Relaxed structures: Fm-3m BaF2(110) on I-42d CuAlS2(110)

3 cells of BaF2(110) on 2 of CuAlS2(110), with [1-1-2] along [1-10]; the film is strained by −1.0% and −2.0% in the plane and +1.5% along its normal. The learned potential PET-MAD placed the film on the substrate, for up to three pairs of terminations. DFT then relaxed up to 6 Å on each side of the interface, with the rest of the substrate held and the rest of the film rigid, and the same atoms of each slab alone.

The interface (20 Al, 27 Ba, 20 Cu, 54 F and 40 S atoms), relaxed in r2SCAN+rVV10:
161
Lattice="4.3384 6.0726 0 -8.5 6.0726 0 0 0 51.2" pbc="T T F"
S -7.418 5.329 6.702
S -0.998 5.329 6.702
S -3.199 2.352 7.075
S -5.279 8.424 7.075
Al -1.331 3.421 7.624
Cu -5.635 6.247 7.613
Cu 0.784 6.247 7.613
Al -3.411 9.493 7.624
Cu -1.886 5.835 8.723
Cu -3.966 11.908 8.723
S 0.036 2.184 8.884
Al 2.129 3.019 8.905
S -2.045 8.257 8.884
Al 0.048 9.092 8.905
S -4.165 5.283 8.975
S 2.254 5.283 8.975
Cu -1.04 3.022 10.73
Cu -3.121 9.095 10.73
S -7.402 5.323 10.799
S -0.983 5.323 10.799
Al -5.267 6.083 10.771
Al 1.153 6.083 10.771
S -5.289 8.342 10.77
S 1.13 8.342 10.77
Al 0 0 12.643
Cu -4.25 3.036 12.643
Cu 2.169 3.036 12.643
S -4.214 5.333 12.618
S 2.205 5.333 12.618
Al -2.081 6.073 12.643
S 0.008 2.257 12.667
S -2.073 8.33 12.667
S -3.173 2.297 14.533
Al -1.04 3.036 14.509
S -1.033 5.293 14.484
Cu -5.29 6.073 14.509
Cu 1.129 6.073 14.509
S -5.254 8.37 14.533
Al -3.121 9.109 14.509
S -3.114 11.366 14.484
S 0.036 2.297 16.35
S -2.045 8.37 16.35
Cu 0 0 16.374
Al -4.25 3.036 16.374
Al 2.169 3.036 16.374
S -4.242 5.293 16.399
S 2.177 5.293 16.399
Cu -2.081 6.073 16.374
Cu -1.04 3.036 18.24
Al -5.29 6.073 18.24
Al 1.129 6.073 18.24
S -5.283 8.33 18.215
S 1.136 8.33 18.215
Cu -3.121 9.109 18.24
S -7.423 5.333 18.265
S -1.004 5.333 18.265
S -0.026 2.258 20.13
Cu 2.142 3.024 20.139
S -4.208 5.327 20.096
S 2.211 5.332 20.099
Al -8.484 6.07 20.109
Al -2.076 6.08 20.104
S -2.074 8.337 20.113
Cu 0.095 9.098 20.128
S -7.37 5.293 21.922
S -0.99 5.269 21.921
Al -1.165 3.005 21.96
S -5.232 8.287 21.976
S 1.073 8.308 22.05
Al -3.113 9.1 21.975
Cu -5.114 5.947 22.139
Cu 1.265 5.948 22.149
Al 1.872 3.398 23.22
Cu -2.543 6.12 23.274
Cu 3.949 6.198 23.28
S -0.006 2.323 23.772
S -2.147 8.329 23.823
Al -0.027 9.155 23.893
S -4.362 5.275 24.178
S 2.141 5.317 24.171
F 0.698 8.428 25.246
Ba -1.473 2.559 26.832
Ba -2.925 6.973 26.786
F 0.581 1.125 26.885
F -5.024 8.364 26.884
Ba -4.317 10.815 26.893
F -2.134 9.373 26.971
F -1.295 5.079 27.111
F 2.144 6.243 27.142
F -4.304 6.173 28.89
F -3.029 2.294 28.955
F -0.157 3.15 29.041
Ba 0.517 5.711 28.988
Ba -6.491 7.752 28.974
Ba -5.184 3.719 29.127
F 2.737 4.202 29.06
F -7.304 5.232 29.096
F -1.599 7.307 29.056
F 0.548 1.175 31.246
Ba -1.599 2.682 31.225
F 1.925 6.25 31.222
Ba -2.994 6.734 31.243
F -5.128 8.236 31.242
F -3.755 4.218 31.28
F -0.86 5.215 31.25
F -2.242 9.276 31.259
Ba -4.415 10.803 31.254
F -3.026 2.186 33.458
F -0.21 3.195 33.458
Ba -5.174 3.703 33.458
F 2.7 4.21 33.458
Ba 0.551 5.727 33.458
F -4.413 6.234 33.458
F -1.597 7.243 33.458
Ba -6.562 7.751 33.458
F -2.984 11.292 33.458
F 0.53 1.174 35.666
Ba -1.618 2.691 35.666
F -3.766 4.207 35.666
F -0.857 5.222 35.666
F 1.959 6.231 35.666
Ba -3.005 6.739 35.666
F -5.153 8.256 35.666
F -2.244 9.271 35.666
Ba -4.393 10.787 35.666
F -3.026 2.186 37.874
F -0.21 3.195 37.874
Ba -5.174 3.703 37.874
F 2.7 4.21 37.874
Ba 0.551 5.727 37.874
F -4.413 6.234 37.874
F -1.597 7.243 37.874
Ba -6.562 7.751 37.874
F -2.984 11.292 37.874
F 0.539 1.173 40.102
Ba -1.618 2.689 40.072
F -3.771 4.205 40.101
F -0.848 5.222 40.102
F 1.955 6.229 40.101
Ba -3.005 6.738 40.072
F -5.158 8.253 40.101
F -2.235 9.27 40.102
Ba -4.393 10.786 40.072
F -3.013 2.186 42.294
F -0.22 3.188 42.292
F 2.712 4.21 42.294
F -4.401 6.234 42.294
F -1.607 7.237 42.292
F -2.994 11.285 42.292
Ba -5.174 3.699 42.365
Ba 0.551 5.723 42.365
Ba -6.561 7.747 42.365
Ba -1.617 2.683 44.386
Ba -3.004 6.732 44.386
Ba -4.391 10.78 44.386
F 0.437 1.127 44.468
F -3.668 4.239 44.472
F -0.951 5.176 44.468
F 2.058 6.263 44.472
F -5.055 8.287 44.472
F -2.338 9.224 44.468

The strained slab of Fm-3m BaF2(110) alone (27 Ba and 54 F atoms), relaxed in r2SCAN+rVV10:
81
Lattice="4.3384 6.0726 0 -8.5 6.0726 0 0 0 30.72" pbc="T T F"
F 0.425 1.133 6.568
Ba -1.639 2.685 6.633
F -3.703 4.236 6.565
F -0.963 5.182 6.567
F 2.023 6.26 6.565
Ba -3.027 6.733 6.634
F -5.09 8.285 6.566
F -2.35 9.23 6.569
Ba -4.413 10.782 6.634
F -3.033 2.186 8.733
F -0.244 3.188 8.734
F 2.693 4.21 8.734
Ba 0.53 5.723 8.668
F -4.421 6.233 8.734
F -1.631 7.235 8.734
Ba -6.583 7.747 8.669
Ba -0.858 9.77 8.669
F -3.018 11.284 8.735
F 0.516 1.172 10.931
F -3.793 4.205 10.931
F -0.871 5.22 10.931
F 1.932 6.23 10.931
F -5.18 8.254 10.931
F -2.259 9.268 10.931
Ba -1.639 2.689 10.958
Ba -3.027 6.737 10.958
Ba -4.414 10.785 10.958
F -3.047 2.185 13.155
F -0.231 3.195 13.154
F 2.678 4.21 13.155
Ba 0.53 5.726 13.154
F -4.435 6.234 13.155
F -1.618 7.243 13.154
Ba -6.583 7.751 13.154
Ba -0.858 9.775 13.154
F -3.006 11.291 13.154
F 0.509 1.173 15.363
Ba -1.639 2.69 15.362
F -3.788 4.207 15.362
F -0.878 5.222 15.363
F 1.938 6.231 15.362
Ba -3.027 6.739 15.362
F -5.175 8.255 15.362
F -2.265 9.27 15.363
Ba -4.414 10.787 15.362
F -3.047 2.185 17.571
F -0.231 3.195 17.57
F 2.678 4.21 17.571
Ba 0.53 5.726 17.57
F -4.435 6.234 17.571
F -1.618 7.243 17.57
Ba -6.583 7.751 17.57
Ba -0.858 9.775 17.57
F -3.006 11.291 17.57
F 0.518 1.173 19.798
Ba -1.64 2.689 19.768
F -3.792 4.205 19.798
F -0.869 5.221 19.798
F 1.934 6.229 19.798
Ba -3.027 6.737 19.768
F -5.179 8.253 19.798
F -2.257 9.27 19.798
Ba -4.414 10.786 19.768
F -3.035 2.185 21.99
F -0.241 3.188 21.989
F 2.691 4.21 21.99
F -4.422 6.234 21.99
F -1.628 7.236 21.989
F -3.015 11.284 21.989
Ba 0.53 5.723 22.061
Ba -6.583 7.747 22.061
Ba -0.857 9.771 22.061
Ba -1.638 2.683 24.082
Ba -3.026 6.731 24.082
Ba -4.413 10.78 24.082
F 0.415 1.127 24.164
F -3.689 4.238 24.168
F -0.972 5.175 24.164
F 2.036 6.262 24.168
F -5.077 8.287 24.168
F -2.359 9.224 24.164
